Relaxed structures: Fm-3m NaI(100) on P42/mnm TiO2(100)

2 cells of NaI(100) on 3 of TiO2(100), with [011] along [010]; the film is strained by +1.7% and −1.7% in the plane and +0.3% along its normal. The learned potential PET-MAD placed the film on the substrate, for up to three pairs of terminations. DFT then relaxed up to 6 Å on each side of the interface, with the rest of the substrate held and the rest of the film rigid, and the same atoms of each slab alone.

The strained slab of Fm-3m NaI(100) alone (12 I and 12 Na atoms), relaxed in r2SCAN+rVV10:
24
Lattice="0 4.5875 0 -8.8722 0 0 0 0 30.24" pbc="T T F"
I -5.225 1.494 7.089
I -0.786 1.492 7.087
Na -7.443 3.786 7.262
Na -3.005 3.789 7.26
Na -5.235 1.493 10.283
Na -0.798 1.481 10.285
I -7.45 3.794 10.36
I -3.012 3.786 10.355
I -5.232 1.492 13.518
I -0.796 1.492 13.518
Na -7.45 3.786 13.518
Na -3.014 3.786 13.518
Na -5.232 1.492 16.717
Na -0.796 1.492 16.717
I -7.45 3.786 16.717
I -3.014 3.786 16.717
I -5.229 1.493 19.875
I -0.793 1.493 19.875
Na -7.438 3.79 19.942
Na -3.001 3.79 19.942
Na -5.224 1.491 22.977
Na -0.787 1.491 22.977
I -7.444 3.784 23.153
I -3.007 3.784 23.153
